Relaxed structures from a DFT study of gaseous GaH2(OtBu); name: (tert-butoxo)dihydridogallium

They can include metastable forms and fragments. An ion may have rearranged or come apart. Learned potentials proposed many of the starting structures.

The neutral form of GaH2(OtBu) (4 C, 1 Ga, 11 H and 1 O atoms, singlet), relaxed in ωB97X-D3(BJ):
17
pbc="F F F"
Ga -2.571 0.109 0.134
H -3.716 0.227 1.183
H -2.726 0.008 -1.418
C 0.348 -1.318 -0.598
C 0.292 0.001 0.18
C 0.446 1.194 -0.77
C 1.385 0.031 1.251
O -0.952 0.097 0.879
H 1.321 -1.445 -1.099
H 0.197 -2.167 0.087
H -0.436 -1.348 -1.374
H -0.337 1.179 -1.546
H 1.423 1.176 -1.278
H 0.364 2.137 -0.207
H 2.387 -0.038 0.799
H 1.323 0.967 1.827
H 1.254 -0.81 1.948

The cation of GaH2(OtBu) (4 C, 1 Ga, 11 H and 1 O atoms, charge +1, doublet), relaxed in ωB97X-D3(BJ):
17
pbc="F F F"
Ga -0.064 -0.387 2.592
H 0.034 -1.89 2.886
H -0.549 0.988 3.077
C 0.158 1.557 -0.484
C 0.21 -0.027 -0.283
C -1.199 -0.599 -0.162
C 1.054 -0.635 -1.409
O 0.893 -0.106 0.914
H -0.423 2.029 0.319
H 1.174 1.969 -0.522
H -0.348 1.693 -1.451
H -1.157 -1.684 0.029
H -1.771 -0.446 -1.088
H -1.771 -0.095 0.642
H 1.14 -1.722 -1.258
H 0.56 -0.45 -2.374
H 2.06 -0.194 -1.427

The anion of GaH2(OtBu) (4 C, 1 Ga, 11 H and 1 O atoms, charge -1, doublet), relaxed in ωB97X-D3(BJ):
17
pbc="F F F"
Ga -2.661 -0.289 0.179
H -3.66 0.652 1.036
H -2.64 0.051 -1.415
C 0.379 -1.319 -0.612
C 0.263 -0.019 0.207
C 0.392 1.193 -0.738
C 1.402 0.025 1.242
O -0.942 0.042 0.912
H 1.354 -1.39 -1.128
H 0.265 -2.188 0.055
H -0.423 -1.365 -1.366
H -0.435 1.185 -1.464
H 1.352 1.189 -1.287
H 0.323 2.124 -0.152
H 2.399 0.003 0.764
H 1.317 0.943 1.845
H 1.316 -0.838 1.923
